Relaxed structures from a DFT study of these cases:
- the reaction O-H* + Hf(NMe2)4 → O-Hf(NMe2)3* + HNMe2 (Hf(NMe2)4 = tetrakis(dimethylamido)hafnium) on a disordered RuO2 layer on Ru(0001), with 3.8 OH per nm² (a model of ruthenium's native oxide)
- tetrakis(dimethylamido)hafnium adsorbed on a disordered RuO2 layer on Ru(0001), with 3.8 OH per nm² (a model of ruthenium's native oxide)
- the reaction Hf(NMe2)4 → C8H23HfN4* + H* (by C-H scission; Hf(NMe2)4 = tetrakis(dimethylamido)hafnium) on a disordered RuO2 layer on Ru(0001), with 3.8 OH per nm² (a model of ruthenium's native oxide)

They can include metastable forms and reference structures, such as a clean host or a free molecule. Learned potentials proposed many of the starting structures, and made any amorphous part.

A slab (C8H30HfN4O35Ru91, net moment 5.2 μB), relaxed in r2SCAN+rVV10 with the first 25 atoms held:
169
Lattice="13.485 0 0 -6.7425 11.6784 0 0 0 32.5" pbc="T T F"
Ru 1.348 0.779 6
Ru 4.045 0.779 6
Ru 6.742 0.779 6
Ru 9.44 0.779 6
Ru 12.136 0.779 6
Ru 0 3.114 6
Ru 2.697 3.114 6
Ru 5.394 3.114 6
Ru 8.091 3.114 6
Ru 10.788 3.114 6
Ru -1.348 5.45 6
Ru 1.348 5.45 6
Ru 4.045 5.45 6
Ru 6.742 5.45 6
Ru 9.44 5.45 6
Ru -2.697 7.786 6
Ru 0 7.786 6
Ru 2.697 7.786 6
Ru 5.394 7.786 6
Ru 8.091 7.786 6
Ru -4.045 10.121 6
Ru -1.348 10.121 6
Ru 1.348 10.121 6
Ru 4.045 10.121 6
Ru 6.742 10.121 6
Ru 5.385 1.564 8.028
Ru 1.338 3.898 8.031
Ru 9.425 3.877 8.022
Ru -2.675 6.22 8.028
Ru -0.028 6.241 8.041
Ru 2.722 6.239 8.048
Ru 8.084 6.246 8.037
Ru -4.045 8.546 8.048
Ru -1.353 8.56 8.044
Ru 1.346 8.568 8.04
Ru 6.743 8.558 8.021
Ru -5.37 10.917 8.031
Ru -2.707 10.896 8.032
Ru 0.005 1.543 8.074
Ru 10.784 1.531 8.08
Ru 2.672 1.569 8.072
Ru 8.103 1.553 8.075
Ru -1.357 3.9 8.063
Ru 4.044 3.901 8.053
Ru 6.75 3.872 8.051
Ru 5.396 6.221 8.056
Ru 4.072 8.594 8.072
Ru 0 10.899 8.053
Ru 2.72 10.885 8.081
Ru 5.397 10.914 8.061
Ru 9.436 5.412 10.027
Ru 1.335 5.525 10.03
Ru 6.672 0.745 10.1
Ru 4.039 0.863 10.102
Ru 5.391 3.086 10.114
Ru 10.733 3.085 10.063
Ru -0.03 3.18 10.081
Ru 2.619 3.171 10.144
Ru 6.758 5.397 10.08
Ru 4.085 5.462 10.146
Ru -2.705 7.718 10.095
Ru -0.03 7.809 10.127
Ru 2.765 7.794 10.103
Ru 8.151 7.784 10.138
Ru -3.959 10.049 10.115
Ru 1.247 10.039 10.13
Ru -1.304 10.133 10.109
Ru 6.832 10.244 10.055
Ru 1.32 0.832 10.193
Ru 9.433 0.853 10.22
Ru 12.174 0.851 10.216
Ru 8.109 3.032 10.167
Ru -1.31 5.449 10.238
Ru 5.41 7.704 10.153
Ru 4.244 10.064 10.278
O 2.599 10.75 11.368
O -0.683 4.198 11.805
O 9.014 2.096 11.885
O 9.51 4.996 11.927
O -2.877 9.78 11.88
O 6.499 0.495 11.996
O 3.995 1.295 11.985
O 6.694 5.045 12.049
O 1.134 6.036 11.988
O 2.264 3.437 12.1
O 5.596 7.46 12.084
O 2.946 7.907 12.077
O 1.311 1.02 12.215
O 11.983 1.211 12.167
O 8.397 7.605 12.165
Ru 6.79 8.953 12.239
O 5.064 9.998 12.228
Ru 6.479 11.413 12.338
Ru 4.141 3.242 12.37
O 4.094 5.279 12.364
Ru -3.924 11.498 12.364
Ru 7.041 2.31 12.585
Ru -0.367 7.427 12.665
Ru -3.074 7.918 12.654
Ru 1.667 9.331 12.653
Ru -0.908 10.314 12.708
Ru -2.189 5.377 12.775
O -5.45 10.289 12.911
Ru 0.838 4.478 13.145
Ru 8.145 5.744 13.124
Ru 2.599 6.398 13.246
Ru 5.703 6.034 13.447
O 5.439 2.655 13.56
O -1.511 8.614 13.608
H 2.823 9.825 13.648
O 8.011 3.81 13.671
O -0.543 5.762 13.817
O -3.494 6.403 13.827
O 1.219 7.814 13.822
O 0.639 10.502 13.767
O 10.98 3.793 13.901
O -2.451 11.248 13.866
H 7.862 0.376 13.96
H 4.618 0.473 14.012
O 0.181 2.946 13.982
Ru 12.006 2.07 14.119
Ru 9.458 2.521 14.053
O 7.8 1.346 14.193
O 13.081 0.305 14.363
O 7.184 6.83 14.376
O 10.484 0.818 14.468
O 4.182 6.947 14.487
H 0.505 0.558 14.577
H 5.589 3.907 14.64
O 2.233 4.86 14.614
O 5.54 4.83 14.952
H 4.349 10.281 15.131
H 4.15 6.333 15.241
H 1.743 5.224 15.363
H 3.194 8.907 15.642
H 9.928 4.979 15.749
C 3.452 9.965 15.66
H -1.699 4.459 15.949
H 6.996 2.825 16.003
H 8.184 4.945 16.018
N 9.115 3.06 16.096
N -1.338 2.393 16.21
H -0.034 4.03 16.321
C 9.139 4.51 16.326
N 2.769 10.823 16.32
Hf 10.267 1.344 16.422
H 0.694 1.819 16.393
H 0.69 10.751 16.404
C -1.081 3.799 16.546
H 7.83 1.427 16.645
C 7.843 2.532 16.627
H 13.021 0.513 16.715
C -0.281 1.583 16.838
H 1.477 9.28 16.985
C 1.544 10.37 16.97
H 9.291 4.714 17.393
H 7.706 2.899 17.648
H -1.255 3.976 17.613
H -0.244 1.81 17.907
H 1.505 10.766 17.986
N 10.449 0.912 18.431
H 4.039 10.527 18.592
H 10.206 2.998 18.674
C 4.003 11.419 19.219
C 10.407 2.098 19.269
H 4.974 11.509 19.728
H 11.358 2.265 19.797
H 9.617 2.033 20.032
H 3.249 11.254 20.004

A slab (C6H23HfN3O35Ru91, net moment 4.4 μB), relaxed in r2SCAN+rVV10 with the first 25 atoms held:
159
Lattice="13.485 0 0 -6.7425 11.6784 0 0 0 32.5" pbc="T T F"
Ru 1.348 0.779 6
Ru 4.045 0.779 6
Ru 6.742 0.779 6
Ru 9.44 0.779 6
Ru 12.136 0.779 6
Ru 0 3.114 6
Ru 2.697 3.114 6
Ru 5.394 3.114 6
Ru 8.091 3.114 6
Ru 10.788 3.114 6
Ru -1.348 5.45 6
Ru 1.348 5.45 6
Ru 4.045 5.45 6
Ru 6.742 5.45 6
Ru 9.44 5.45 6
Ru -2.697 7.786 6
Ru 0 7.786 6
Ru 2.697 7.786 6
Ru 5.394 7.786 6
Ru 8.091 7.786 6
Ru -4.045 10.121 6
Ru -1.348 10.121 6
Ru 1.348 10.121 6
Ru 4.045 10.121 6
Ru 6.742 10.121 6
Ru 5.387 1.561 8.032
Ru 1.339 3.9 8.029
Ru 4.036 3.897 8.037
Ru 9.432 3.879 8.013
Ru -2.68 6.225 8.023
Ru -0.017 6.244 8.038
Ru -4.045 8.544 8.042
Ru 1.352 8.566 8.038
Ru 6.746 8.561 8.018
Ru -5.372 10.916 8.04
Ru -2.7 10.889 8.039
Ru 0.004 1.539 8.069
Ru 8.099 1.547 8.067
Ru 10.784 1.543 8.073
Ru 2.669 1.567 8.074
Ru -1.36 3.895 8.058
Ru 6.744 3.878 8.058
Ru 2.725 6.237 8.05
Ru 5.411 6.21 8.063
Ru 8.077 6.239 8.053
Ru -1.347 8.569 8.052
Ru 4.071 8.591 8.063
Ru -0.001 10.891 8.059
Ru 2.713 10.887 8.102
Ru 5.395 10.914 8.071
Ru 9.437 5.421 10.036
Ru 1.348 5.529 10.036
Ru 6.685 0.75 10.114
Ru 4.036 0.868 10.102
Ru 5.386 3.087 10.109
Ru 8.094 3.055 10.115
Ru 10.742 3.09 10.057
Ru -0.034 3.188 10.077
Ru 2.607 3.166 10.145
Ru 6.777 5.358 10.13
Ru 4.098 5.451 10.138
Ru -2.69 7.736 10.09
Ru 5.425 7.692 10.129
Ru -0.016 7.797 10.118
Ru 2.777 7.793 10.101
Ru 8.163 7.781 10.135
Ru 1.25 10.025 10.149
Ru -3.99 10.063 10.105
Ru 6.828 10.254 10.07
Ru 1.314 0.833 10.203
Ru 9.435 0.847 10.202
Ru 12.171 0.81 10.193
Ru -1.3 5.439 10.167
Ru -1.3 10.123 10.157
Ru 4.253 10.05 10.28
O 2.608 10.765 11.387
O -0.602 4.287 11.774
O -2.714 9.879 11.822
O 6.581 0.538 12.036
O 3.985 1.294 11.98
O 8.884 2.177 11.957
O 9.493 5.117 11.95
O 1.217 6.108 12.009
O 5.675 7.387 12.028
O 2.234 3.468 12.111
O 3 7.961 12.074
O 1.284 1 12.241
O 11.883 1.109 12.22
O 6.903 4.81 12.222
O 8.424 7.655 12.152
Ru 6.804 8.931 12.25
O 5.061 9.952 12.231
O 4.14 5.269 12.327
Ru -3.925 11.492 12.342
Ru 4.105 3.254 12.355
Ru 6.499 11.353 12.386
Ru 6.863 2.429 12.452
Ru -3.009 8.039 12.636
Ru -2.162 5.512 12.71
Ru -0.253 7.505 12.692
Ru 1.707 9.366 12.678
Ru -0.8 10.417 12.792
O -5.417 10.257 12.926
Ru 0.859 4.56 13.149
Ru 8.236 5.868 13.25
O 10.974 3.705 13.324
Ru 2.704 6.446 13.271
Ru 5.747 5.979 13.364
O 5.346 2.72 13.545
O -1.441 8.69 13.6
Ru 12.058 2.131 13.815
Ru 9.304 2.787 13.783
O -0.544 5.84 13.784
O -3.42 6.536 13.828
O 1.328 7.828 13.844
O 0.77 10.545 13.809
O -2.448 11.258 13.865
H 4.557 0.484 14.098
H 7.759 0.744 14.127
O 0.129 3.033 14.069
O 7.651 1.713 14.238
O 12.98 0.373 14.397
O 8.374 4.276 14.353
O 4.301 6.893 14.418
O 7.081 6.998 14.44
O 2.28 4.89 14.59
H 0.374 0.631 14.711
O 10.551 1.948 14.899
H 6.485 4.228 15.042
O 5.708 4.812 15.035
H 1.881 5.237 15.398
H 7.878 9.002 15.747
H 6.882 10.454 15.86
Hf 5.588 6.735 16.081
H 4.629 10.32 16.326
H 9.306 5.687 16.391
C 7.142 9.519 16.365
N 5.963 8.705 16.546
H 3.652 4.401 16.606
H 8.735 7.351 16.579
C 8.704 6.359 17.019
C 4.837 9.493 17.018
N 7.355 5.869 17.106
H 3.933 8.88 17.094
H 7.962 3.87 17.232
H 7.61 9.778 17.327
C 3.554 4.9 17.571
N 4.358 6.102 17.613
H 6.27 4.187 17.708
C 7.286 4.576 17.734
H 2.488 5.121 17.748
H 9.172 6.382 18.012
H 5.028 9.932 18.009
H 3.855 4.189 18.357
H 7.614 4.643 18.781
C 4.34 6.697 18.933
H 5 7.564 18.98
H 3.328 7.021 19.218
H 4.673 5.976 19.695

A slab (C6H23HfN3O35Ru91, net moment 4.5 μB), relaxed in r2SCAN+rVV10 with the first 25 atoms held:
159
Lattice="13.485 0 0 -6.7425 11.6784 0 0 0 32.5" pbc="T T F"
Ru 1.348 0.779 6
Ru 4.045 0.779 6
Ru 6.742 0.779 6
Ru 9.44 0.779 6
Ru 12.136 0.779 6
Ru 0 3.114 6
Ru 2.697 3.114 6
Ru 5.394 3.114 6
Ru 8.091 3.114 6
Ru 10.788 3.114 6
Ru -1.348 5.45 6
Ru 1.348 5.45 6
Ru 4.045 5.45 6
Ru 6.742 5.45 6
Ru 9.44 5.45 6
Ru -2.697 7.786 6
Ru 0 7.786 6
Ru 2.697 7.786 6
Ru 5.394 7.786 6
Ru 8.091 7.786 6
Ru -4.045 10.121 6
Ru -1.348 10.121 6
Ru 1.348 10.121 6
Ru 4.045 10.121 6
Ru 6.742 10.121 6
Ru 5.387 1.561 8.032
Ru 1.338 3.899 8.029
Ru 4.035 3.896 8.037
Ru 9.432 3.879 8.013
Ru -2.68 6.225 8.023
Ru -0.017 6.244 8.038
Ru -4.045 8.543 8.043
Ru 1.352 8.566 8.038
Ru 6.746 8.56 8.018
Ru -5.372 10.916 8.04
Ru -2.7 10.889 8.038
Ru 0.004 1.539 8.069
Ru 8.099 1.547 8.067
Ru 10.783 1.543 8.073
Ru 2.668 1.567 8.074
Ru -1.36 3.895 8.058
Ru 6.744 3.878 8.058
Ru 2.725 6.237 8.05
Ru 5.411 6.21 8.063
Ru 8.077 6.239 8.053
Ru -1.347 8.569 8.052
Ru 4.071 8.591 8.063
Ru -0.001 10.892 8.059
Ru 2.713 10.887 8.102
Ru 5.395 10.914 8.071
Ru 9.437 5.422 10.036
Ru 1.348 5.529 10.036
Ru 6.685 0.75 10.114
Ru 4.036 0.868 10.102
Ru 5.386 3.088 10.108
Ru 8.093 3.054 10.115
Ru 10.741 3.09 10.057
Ru -0.034 3.189 10.077
Ru 2.606 3.166 10.146
Ru 6.777 5.358 10.13
Ru 4.098 5.452 10.138
Ru -2.69 7.736 10.091
Ru 5.426 7.693 10.13
Ru -0.017 7.796 10.118
Ru 2.776 7.793 10.101
Ru 8.163 7.781 10.136
Ru 1.25 10.026 10.149
Ru -3.989 10.063 10.104
Ru 6.828 10.253 10.068
Ru 1.313 0.834 10.207
Ru 9.435 0.847 10.201
Ru 12.17 0.811 10.192
Ru -1.3 5.44 10.168
Ru -1.301 10.123 10.156
Ru 4.253 10.051 10.28
O 2.608 10.765 11.387
O -0.601 4.288 11.774
O -2.714 9.878 11.824
O 9.493 5.117 11.95
O 6.582 0.536 12.035
O 3.987 1.296 11.98
O 8.885 2.175 11.956
O 1.216 6.109 12.009
O 5.676 7.39 12.029
O 2.234 3.47 12.112
O 3 7.962 12.074
O 1.288 1.004 12.244
O 11.885 1.11 12.22
O 6.903 4.81 12.222
O 8.424 7.655 12.153
Ru 6.805 8.932 12.249
O 5.064 9.956 12.23
O 4.139 5.272 12.326
Ru -3.922 11.493 12.341
Ru 4.105 3.257 12.354
Ru 6.503 11.356 12.384
Ru 6.864 2.427 12.452
Ru -3.01 8.038 12.637
Ru -2.161 5.513 12.71
Ru -0.254 7.507 12.692
Ru 1.708 9.367 12.678
Ru -0.8 10.415 12.792
O -5.414 10.258 12.922
Ru 0.859 4.562 13.15
Ru 8.236 5.867 13.25
O 10.975 3.705 13.323
Ru 2.704 6.448 13.271
Ru 5.747 5.98 13.364
O 5.347 2.72 13.542
O -1.442 8.689 13.604
Ru 12.059 2.131 13.814
Ru 9.304 2.787 13.781
O -0.544 5.841 13.785
O -3.42 6.535 13.829
O 1.327 7.83 13.843
O 0.77 10.547 13.809
O -2.445 11.26 13.865
H 4.562 0.486 14.097
H 7.76 0.744 14.128
O 0.129 3.035 14.07
O 7.652 1.712 14.238
O 12.98 0.372 14.396
O 8.374 4.275 14.352
O 4.3 6.89 14.419
O 7.082 6.993 14.442
O 2.278 4.896 14.593
H 0.373 0.628 14.714
O 10.552 1.951 14.899
H 6.477 4.222 15.035
O 5.703 4.809 15.031
H 1.875 5.247 15.398
H 7.888 8.983 15.726
H 6.895 10.438 15.834
Hf 5.59 6.731 16.081
C 7.158 9.506 16.345
H 4.656 10.323 16.334
H 9.296 5.716 16.377
N 5.977 8.697 16.54
H 3.637 4.414 16.61
H 8.723 7.363 16.679
C 4.859 9.49 17.021
N 7.348 5.844 17.106
C 8.695 6.343 17.051
H 3.95 8.884 17.096
H 7.975 3.848 17.19
H 7.632 9.773 17.302
H 6.267 4.132 17.631
C 3.551 4.908 17.579
N 4.364 6.105 17.622
C 7.278 4.532 17.694
H 2.489 5.136 17.767
H 9.166 6.3 18.041
H 5.057 9.92 18.015
H 3.854 4.191 18.359
H 7.577 4.574 18.75
C 4.355 6.695 18.943
H 5.015 7.563 18.988
H 3.345 7.018 19.235
H 4.693 5.972 19.702

A slab (H6O35Ru91, net moment 5.9 μB), relaxed in r2SCAN+rVV10 with the first 25 atoms held:
132
Lattice="13.485 0 0 -6.7425 11.6784 0 0 0 32.5" pbc="T T F"
Ru 1.348 0.779 6
Ru 4.045 0.779 6
Ru 6.742 0.779 6
Ru 9.439 0.779 6
Ru 12.136 0.779 6
Ru 0 3.114 6
Ru 2.697 3.114 6
Ru 5.394 3.114 6
Ru 8.091 3.114 6
Ru 10.788 3.114 6
Ru -1.349 5.45 6
Ru 1.348 5.45 6
Ru 4.045 5.45 6
Ru 6.742 5.45 6
Ru 9.439 5.45 6
Ru -2.697 7.786 6
Ru 0 7.786 6
Ru 2.697 7.786 6
Ru 5.394 7.786 6
Ru 8.091 7.786 6
Ru -4.046 10.121 6
Ru -1.349 10.121 6
Ru 1.348 10.121 6
Ru 4.045 10.121 6
Ru 6.742 10.121 6
Ru 5.387 1.56 8.025
Ru 1.344 3.895 8.033
Ru 6.745 3.875 8.046
Ru 9.422 3.877 8.025
Ru -2.677 6.224 8.021
Ru -0.02 6.24 8.036
Ru 2.727 6.237 8.05
Ru 8.083 6.243 8.035
Ru -4.043 8.546 8.043
Ru -1.35 8.567 8.046
Ru 1.35 8.567 8.034
Ru 6.746 8.56 8.02
Ru -5.373 10.916 8.038
Ru -2.707 10.892 8.039
Ru 0.007 1.539 8.072
Ru 8.097 1.547 8.069
Ru 10.783 1.537 8.074
Ru 2.673 1.569 8.078
Ru -1.356 3.893 8.061
Ru 4.043 3.9 8.058
Ru 5.401 6.218 8.057
Ru 4.073 8.595 8.067
Ru -0.005 10.894 8.059
Ru 2.712 10.883 8.093
Ru 5.392 10.919 8.074
Ru 9.44 5.421 10.02
Ru 1.343 5.526 10.027
Ru 6.678 0.75 10.103
Ru 4.044 0.87 10.116
Ru 8.104 3.033 10.145
Ru 5.39 3.087 10.108
Ru 10.738 3.087 10.058
Ru -0.025 3.185 10.082
Ru 6.766 5.394 10.09
Ru -2.694 7.725 10.088
Ru 5.421 7.702 10.143
Ru -0.019 7.796 10.11
Ru 2.772 7.794 10.097
Ru 8.161 7.776 10.131
Ru 1.246 10.029 10.139
Ru -3.99 10.057 10.108
Ru -1.306 10.126 10.148
Ru 6.824 10.256 10.062
Ru 1.316 0.829 10.215
Ru 9.435 0.85 10.206
Ru 12.175 0.815 10.196
Ru 2.624 3.175 10.158
Ru -1.306 5.439 10.182
Ru 4.095 5.465 10.15
Ru 4.25 10.061 10.282
O 2.6 10.752 11.39
O -0.609 4.232 11.786
O -2.763 9.825 11.832
O 8.991 2.161 11.865
O 9.511 5.046 11.923
O 6.546 0.541 12.019
O 4.023 1.314 11.999
O 1.18 6.064 11.988
O 2.279 3.439 12.107
O 6.749 5.049 12.074
O 5.635 7.455 12.066
O 8.435 7.626 12.15
O 2.978 7.931 12.074
O 1.325 1.013 12.245
O 11.936 1.144 12.236
Ru 6.816 8.949 12.243
O 5.085 9.99 12.232
Ru 4.164 3.246 12.388
O 4.121 5.288 12.372
Ru 6.534 11.381 12.379
Ru -3.891 11.505 12.354
Ru -3.024 7.968 12.645
Ru 1.676 9.33 12.641
Ru 7.07 2.3 12.715
Ru -2.163 5.452 12.725
Ru -0.301 7.456 12.669
Ru -0.837 10.374 12.75
O -5.389 10.267 12.891
Ru 0.868 4.525 13.151
Ru 8.181 5.791 13.153
Ru 2.641 6.428 13.255
Ru 5.732 6.046 13.453
O 5.463 2.71 13.598
O 11.037 3.723 13.553
O -1.456 8.651 13.596
O 8.069 3.884 13.793
O -0.538 5.802 13.786
O -3.441 6.441 13.808
O 1.271 7.81 13.812
O 0.742 10.512 13.766
Ru 12.106 2.07 13.922
Ru 9.498 2.593 13.893
O -2.439 11.223 13.856
O 0.181 2.975 14.019
H 4.578 0.432 14.137
H 7.923 0.392 14.122
O 7.913 1.373 14.276
O 12.957 0.263 14.401
O 7.196 6.906 14.353
O 4.228 7.028 14.436
O 2.272 4.89 14.601
H 5.714 3.962 14.758
H 5.575 11.394 14.876
O 5.543 4.897 14.964
O 10.694 1.835 15.124
H 4.184 6.574 15.292
H 1.835 5.201 15.406

A slab (C8H30HfN4O35Ru91, net moment 5.6 μB), relaxed in r2SCAN+rVV10 with the first 25 atoms held:
169
Lattice="13.485 0 0 -6.7425 11.6784 0 0 0 32.5" pbc="T T F"
Ru 1.348 0.779 6
Ru 4.045 0.779 6
Ru 6.742 0.779 6
Ru 9.44 0.779 6
Ru 12.136 0.779 6
Ru 0 3.114 6
Ru 2.697 3.114 6
Ru 5.394 3.114 6
Ru 8.091 3.114 6
Ru 10.788 3.114 6
Ru -1.348 5.45 6
Ru 1.348 5.45 6
Ru 4.045 5.45 6
Ru 6.742 5.45 6
Ru 9.44 5.45 6
Ru -2.697 7.786 6
Ru 0 7.786 6
Ru 2.697 7.786 6
Ru 5.394 7.786 6
Ru 8.091 7.786 6
Ru -4.045 10.121 6
Ru -1.348 10.121 6
Ru 1.348 10.121 6
Ru 4.045 10.121 6
Ru 6.742 10.121 6
Ru 5.391 1.559 8.031
Ru 1.344 3.893 8.037
Ru 6.751 3.879 8.039
Ru 9.43 3.88 8.019
Ru -2.675 6.223 8.027
Ru -0.024 6.241 8.041
Ru 2.721 6.238 8.05
Ru 8.085 6.245 8.034
Ru -4.043 8.546 8.04
Ru -1.347 8.568 8.046
Ru 1.35 8.569 8.035
Ru 6.743 8.555 8.017
Ru -5.371 10.916 8.035
Ru -2.705 10.893 8.036
Ru 0.009 1.54 8.071
Ru 8.099 1.542 8.077
Ru 10.777 1.538 8.081
Ru 2.672 1.568 8.078
Ru -1.356 3.896 8.065
Ru 4.036 3.899 8.063
Ru 5.393 6.223 8.054
Ru 4.067 8.596 8.066
Ru 0 10.898 8.064
Ru 2.712 10.886 8.091
Ru 5.389 10.915 8.068
Ru 9.435 5.425 10.023
Ru 1.337 5.522 10.032
Ru 6.822 10.247 10.046
Ru 6.693 0.751 10.131
Ru 4.048 0.869 10.11
Ru 8.104 3.047 10.124
Ru 5.406 3.093 10.097
Ru 10.736 3.093 10.067
Ru -0.031 3.185 10.088
Ru 6.755 5.404 10.072
Ru 4.082 5.461 10.147
Ru -2.695 7.731 10.088
Ru 5.409 7.71 10.139
Ru -0.023 7.802 10.115
Ru 2.758 7.795 10.099
Ru 8.158 7.781 10.128
Ru 1.253 10.032 10.149
Ru -3.991 10.066 10.097
Ru -1.307 10.118 10.136
Ru 1.316 0.826 10.23
Ru 12.172 0.806 10.176
Ru 9.43 0.867 10.238
Ru 2.617 3.171 10.166
Ru -1.321 5.438 10.201
Ru 4.237 10.069 10.277
O 2.596 10.77 11.406
O -0.636 4.194 11.814
O -2.724 9.8 11.844
O 8.975 2.17 11.894
O 9.464 5.046 11.927
O 4.031 1.304 11.987
O 6.693 5.064 12.047
O 1.136 6.055 11.989
O 6.621 0.556 12.087
O 2.29 3.443 12.131
O 5.606 7.474 12.067
O 2.931 7.931 12.089
O 11.972 1.142 12.212
O 8.43 7.626 12.153
Ru 6.819 8.947 12.236
O 5.105 10.006 12.22
O 1.351 1.026 12.254
Ru 6.576 11.377 12.344
Ru -3.88 11.486 12.326
Ru 4.169 3.236 12.383
O 4.092 5.289 12.372
Ru 7.031 2.446 12.521
Ru 1.647 9.324 12.643
Ru -2.208 5.4 12.748
Ru -0.34 7.435 12.669
Ru -3.035 7.942 12.656
Ru -0.886 10.342 12.745
O -5.359 10.247 12.889
Ru 8.125 5.801 13.132
Ru 0.844 4.519 13.166
Ru 2.591 6.417 13.257
Ru 5.686 6.056 13.439
O 5.45 2.62 13.619
O 10.954 3.656 13.582
O -1.476 8.64 13.621
O 7.92 3.878 13.709
O -0.58 5.776 13.802
O -3.484 6.416 13.826
O 1.229 7.811 13.824
Ru 12.135 2.031 13.868
O 0.661 10.504 13.931
O -2.428 11.261 13.87
H 4.612 0.498 14.008
Ru 9.362 2.689 14.129
O 0.206 2.945 14.052
H 0.98 11.437 14.051
H 3.966 10.975 14.161
O 13.094 0.262 14.381
O 7.15 6.9 14.361
O 4.182 6.992 14.48
H 5.575 3.934 14.647
O 2.227 4.902 14.638
H 3.768 9.159 14.573
H 0.498 0.479 14.696
O 8.028 1.214 14.845
C 3.561 10.206 14.805
O 5.482 4.863 14.935
O 10.734 1.442 14.981
H 7.151 1.55 15.075
H 4.154 6.405 15.255
H 1.747 5.252 15.4
N 2.929 10.541 15.866
H 10.448 5.051 15.955
N 9.35 3.241 16.137
H 8.035 4.922 16.053
H -2.045 3.604 16.211
H 7.237 3.37 16.303
H -0.158 11.328 16.339
H 2.788 8.501 16.396
C 8.127 3.948 16.542
C 10.502 4.09 16.477
H 1.292 9.447 16.545
Hf 9.439 1.023 16.611
C 2.375 9.469 16.688
H 12.442 1.576 16.865
H 5.684 0.954 17.143
C 6.47 0.193 17.28
H 8.155 4.104 17.627
H 10.504 4.273 17.557
N 7.722 0.787 17.706
H 2.582 9.67 17.739
C 12.269 1.173 17.864
H 12.903 0.282 17.972
H -0.65 11.158 18.026
N 10.867 0.843 18.063
H -0.872 1.914 18.6
H 6.768 2.228 18.922
C 7.561 1.468 18.978
H 8.484 1.975 19.274
C 10.685 0.237 19.369
H 4.581 11.027 19.48
H 2.908 11.607 19.518
H 7.289 0.771 19.784
H 10.956 0.931 20.179
